Relaxed crystal structures

Gd3TaO7 (Cmcm), relaxed in r2SCAN:
{"group": "Cmcm", "cell": {"a": 10.703, "b": 7.371, "c": 7.545}, "sites": [["Gd", "4a", 0, 0, 0], ["Gd", "8g", 0.2288, 0.2904, 0.25], ["Ta", "4b", 0, 0.5, 0], ["O", "4c", 0, 0.4255, 0.25], ["O", "8g", 0.1317, 0.0221, 0.25], ["O", "16h", 0.128, 0.3094, 0.5353]]}

Gd12Ta3AsO28 (C2/m), relaxed in r2SCAN:
{"group": "C2/m", "cell": {"a": 16.649, "b": 10.651, "c": 7.392, "beta": 116.18}, "sites": [["Gd", "2a", 0, 0, 0], ["Gd", "2d", 0, 0.5, 0.5], ["Gd", "4i", 0.2519, 0, 0.2826], ["Gd", "8j", 0.1228, 0.2258, 0.4185], ["Gd", "8j", 0.1253, 0.2698, 0.9132], ["Ta", "2b", 0, 0.5, 0], ["Ta", "4i", 0.2468, 0, 0.7473], ["As", "2c", 0, 0, 0.5], ["O", "4i", 0.1188, 0, 0.5451], ["O", "4i", 0.3734, 0, 0.9437], ["O", "8j", 0.0168, 0.3708, 0.2074], ["O", "8j", 0.0191, 0.1214, 0.6928], ["O", "8j", 0.1232, 0.1335, 0.1455], ["O", "8j", 0.1252, 0.3691, 0.6465], ["O", "8j", 0.2313, 0.1341, 0.9056], ["O", "8j", 0.2348, 0.3753, 0.4361]]}

Gd12BiTa3O28 (C2/m), relaxed in r2SCAN:
{"group": "C2/m", "cell": {"a": 16.818, "b": 10.704, "c": 7.489, "beta": 116.05}, "sites": [["Gd", "2a", 0, 0, 0], ["Gd", "2d", 0, 0.5, 0.5], ["Gd", "4i", 0.2476, 0, 0.2855], ["Gd", "8j", 0.1261, 0.2276, 0.838], ["Gd", "8j", 0.1256, 0.2697, 0.3387], ["Bi", "2b", 0, 0.5, 0], ["Ta", "2c", 0, 0, 0.5], ["Ta", "4i", 0.2504, 0, 0.7505], ["O", "4i", 0.1257, 0, 0.6965], ["O", "4i", 0.3722, 0, 0.7737], ["O", "8j", 0.0167, 0.1274, 0.3279], ["O", "8j", 0.0176, 0.3682, 0.8175], ["O", "8j", 0.1247, 0.1316, 0.1035], ["O", "8j", 0.1267, 0.366, 0.6068], ["O", "8j", 0.2295, 0.365, 0.0643], ["O", "8j", 0.2315, 0.1247, 0.5296]]}

Gd12Ta3PO28 (C2/m), relaxed in r2SCAN:
{"group": "C2/m", "cell": {"a": 16.536, "b": 10.632, "c": 7.358, "beta": 116.1}, "sites": [["Gd", "2a", 0, 0, 0], ["Gd", "2d", 0, 0.5, 0.5], ["Gd", "4i", 0.2516, 0, 0.2798], ["Gd", "8j", 0.1211, 0.2235, 0.4203], ["Gd", "8j", 0.1252, 0.2692, 0.9134], ["Ta", "2b", 0, 0.5, 0], ["Ta", "4i", 0.2447, 0, 0.7448], ["P", "2c", 0, 0, 0.5], ["O", "4i", 0.1142, 0, 0.5502], ["O", "4i", 0.3727, 0, 0.9421], ["O", "8j", 0.0167, 0.3701, 0.208], ["O", "8j", 0.0186, 0.1149, 0.6814], ["O", "8j", 0.1221, 0.1335, 0.1452], ["O", "8j", 0.1252, 0.3691, 0.6466], ["O", "8j", 0.2316, 0.1336, 0.9099], ["O", "8j", 0.2362, 0.3753, 0.4367]]}

Gd12Ta3VO28 (C2/m), relaxed in r2SCAN:
{"group": "C2/m", "cell": {"a": 16.64, "b": 10.662, "c": 7.381, "beta": 116.05}, "sites": [["Gd", "2a", 0, 0, 0], ["Gd", "2d", 0, 0.5, 0.5], ["Gd", "4i", 0.2524, 0, 0.2833], ["Gd", "8j", 0.1227, 0.2249, 0.4204], ["Gd", "8j", 0.1253, 0.2712, 0.9164], ["Ta", "2b", 0, 0.5, 0], ["Ta", "4i", 0.2475, 0, 0.7464], ["V", "2c", 0, 0, 0.5], ["O", "4i", 0.121, 0, 0.5458], ["O", "4i", 0.3737, 0, 0.9471], ["O", "8j", 0.0176, 0.3709, 0.2077], ["O", "8j", 0.02, 0.1229, 0.697], ["O", "8j", 0.1235, 0.1329, 0.1473], ["O", "8j", 0.1247, 0.3688, 0.6476], ["O", "8j", 0.2303, 0.1347, 0.9023], ["O", "8j", 0.2332, 0.3749, 0.4356]]}

Gd12Ta3NbO28 (C2/m), relaxed in r2SCAN:
{"group": "C2/m", "cell": {"a": 16.791, "b": 10.702, "c": 7.368, "beta": 116.02}, "sites": [["Gd", "2a", 0, 0, 0], ["Gd", "2d", 0, 0.5, 0.5], ["Gd", "4i", 0.25, 0, 0.2503], ["Gd", "8j", 0.1249, 0.2285, 0.4158], ["Gd", "8j", 0.1251, 0.2714, 0.9159], ["Ta", "2b", 0, 0.5, 0], ["Ta", "4i", 0.25, 0, 0.7497], ["Nb", "2c", 0, 0, 0.5], ["O", "4i", 0.1252, 0, 0.5496], ["O", "4i", 0.375, 0, 0.9497], ["O", "8j", 0.0178, 0.1279, 0.7085], ["O", "8j", 0.0177, 0.3719, 0.2083], ["O", "8j", 0.125, 0.1317, 0.1472], ["O", "8j", 0.125, 0.3683, 0.6472], ["O", "8j", 0.2323, 0.1281, 0.9226], ["O", "8j", 0.2322, 0.3719, 0.4229]]}

Gd12Ta3SbO28 (C2/m), relaxed in r2SCAN:
{"group": "C2/m", "cell": {"a": 16.776, "b": 10.686, "c": 7.448, "beta": 116.26}, "sites": [["Gd", "2a", 0, 0, 0], ["Gd", "2d", 0, 0.5, 0.5], ["Gd", "4i", 0.2522, 0, 0.2179], ["Gd", "8j", 0.1246, 0.229, 0.8345], ["Gd", "8j", 0.1254, 0.2708, 0.3377], ["Ta", "2b", 0, 0.5, 0], ["Ta", "4i", 0.2489, 0, 0.7482], ["Sb", "2c", 0, 0, 0.5], ["O", "4i", 0.1239, 0, 0.7083], ["O", "4i", 0.3741, 0, 0.803], ["O", "8j", 0.0169, 0.3719, 0.8274], ["O", "8j", 0.0183, 0.1279, 0.3301], ["O", "8j", 0.1251, 0.1335, 0.1041], ["O", "8j", 0.1249, 0.3687, 0.6037], ["O", "8j", 0.2305, 0.1347, 0.5615], ["O", "8j", 0.2331, 0.3755, 0.0311]]}
